Tetragonal Cs3RbMg4Bi4 from first principles

Cs3RbMg4Bi4 was built from CsMgBi (P4/nmm; itself a constructed crystal) by replacing 25% of the Cs by Rb in an ordered pattern.

We optimised the atoms and lattice with plane-wave HSE06, keeping the symmetry. For comparison we relaxed it with r2SCAN, the machine-learned potential MACE-MPA-0 and PBEsol.

Computing times, on virtual CPUs of a shared AMD EPYC server
Method | k-points | One run
HSE06 | 4×4×4 | 80 s on 6 CPUs
PBEsol | 4×4×4 | 49 s on 1 CPU
r2SCAN | 4×4×4 | 92 s on 1 CPU
MACE-MPA-0 | n/a | under 1 s on 1 CPU
One run is the wall time to compute the 12-atom cell from scratch, at fixed geometry with those k-points, plus any analysis of its bands, orbitals and charges, which differs between methods.

Spin-orbit coupling is left out of the properties listed below, though the crystal holds Bi.

Property | HSE06 | r2SCAN | MACE-MPA-0 | PBEsol
Band gap (eV) | 0.96 | 0.93 | n/a | 0.50
Formation energy (eV/atom) | −0.579 | −0.628 | −0.468 | −0.514
Volume per atom (Å³) | 38.26 | 38.14 | 39.08 | 36.89
Bulk modulus (GPa) | n/a | n/a | 17 | 18
Harmonic-mean electron mass (m_e) | n/a | 0.111 | n/a | 0.076
Harmonic-mean hole mass (m_e) | n/a | 0.45 | n/a | 0.39
Shear modulus (GPa) | n/a | n/a | 10 | 11
Debye temperature from elasticity (K) | n/a | n/a | 139 | 143

In HSE06 the gap is indirect.

At 0 K, HSE06 finds no imaginary vibration at the zone centre.

Tetragonal, I4mm (No. 107), with a = 7.098 Å, c = 18.226 Å
Mg 8c (0.249, 0.249, 0.2508)
Rb 2a (0, 0, 0.9156)
Cs 2a (0, 0, 0.4268), 4b (0, 1/2, 0.0750)
Bi 2a (0, 0, 0.1584), 2a (0, 0, 0.6610), 4b (0, 1/2, 0.3426)